Relaxed structures: Al0.625Ga0.375As/Al0.25Ga0.75As on GaAs(001)

Each layer is strained to the substrate's lattice, and an alloy is one quasirandom cell.

A superlattice of the two layers (Al24As48Ga24), relaxed in r2SCAN:
96
Lattice="7.9917 0 0 0 7.9917 0 0 0 33.9785" pbc="T T T"
Al 4 0 0.718
Al 7.989 0 0.713
Ga 3.998 3.996 0.712
Al 7.989 3.996 0.71
As 1.998 0 2.13
As 5.995 0 2.134
As 1.995 3.996 2.13
As 5.996 3.996 2.133
Al 1.998 1.999 3.547
Al 5.993 1.999 3.548
Al 1.998 5.993 3.547
Al 5.993 5.992 3.548
As -0.001 1.996 4.961
As 3.996 1.998 4.96
As -0.001 5.996 4.961
As 3.996 5.994 4.96
Al 0.003 0 6.379
Ga 3.997 0 6.381
Ga 0.001 3.996 6.378
Ga 3.995 3.996 6.379
As 1.997 0 7.798
As 5.996 0 7.795
As 1.998 3.996 7.797
As 5.993 3.996 7.795
Al 1.998 1.998 9.208
Ga 5.992 1.998 9.212
Al 1.998 5.993 9.208
Ga 5.992 5.993 9.212
As 0.003 1.997 10.628
As 3.993 1.995 10.628
As 0.003 5.994 10.628
As 3.993 5.996 10.628
Al 4 0 12.049
Al 7.989 0 12.044
Ga 3.998 3.996 12.042
Al 7.988 3.996 12.041
As 1.997 0 13.462
As 5.995 0 13.466
As 1.995 3.996 13.462
As 5.995 3.996 13.464
Al 1.998 1.999 14.879
Al 5.993 1.999 14.88
Al 1.998 5.992 14.879
Al 5.993 5.992 14.88
As 3.996 1.998 16.293
As 7.991 1.996 16.293
As 3.996 5.994 16.293
As 7.991 5.996 16.293
Al 0.002 0 17.711
Ga 3.997 0 17.714
Ga 0 3.996 17.71
Ga 3.996 3.996 17.712
As 1.996 0 19.129
As 5.996 0 19.127
As 1.998 3.996 19.13
As 5.994 3.996 19.129
Al 2 1.997 20.538
Ga 5.992 1.998 20.545
Al 2 5.995 20.538
Ga 5.992 5.994 20.544
As 0.003 1.998 21.954
As 3.994 1.999 21.956
As 0.002 5.994 21.953
As 3.995 5.993 21.954
Ga 3.999 3.998 23.37
Ga 7.989 3.998 23.37
Ga 3.999 7.99 23.37
Ga 7.989 7.99 23.37
As 1.998 0.003 24.784
As 5.994 0 24.786
As 1.999 3.994 24.783
As 5.993 3.996 24.785
Al 1.996 2 26.198
Ga 5.994 1.999 26.2
Ga 1.998 5.993 26.194
Ga 5.994 5.992 26.197
As 0.001 1.996 27.613
As 3.995 1.998 27.611
As -0.001 5.997 27.613
As 3.997 5.994 27.611
Al 0.001 0.001 29.029
Ga 3.998 0 29.028
Ga 3.997 3.996 29.027
Ga 7.991 3.997 29.025
As 1.998 0 30.444
As 1.998 3.996 30.443
As 5.994 3.997 30.443
As 5.995 7.99 30.444
Al 1.999 1.999 31.854
Ga 5.992 1.999 31.86
Al 1.999 5.993 31.854
Ga 5.992 5.993 31.861
As 0.003 1.997 33.275
As 3.993 1.996 33.276
As 0.003 5.994 33.276
As 3.992 5.996 33.276
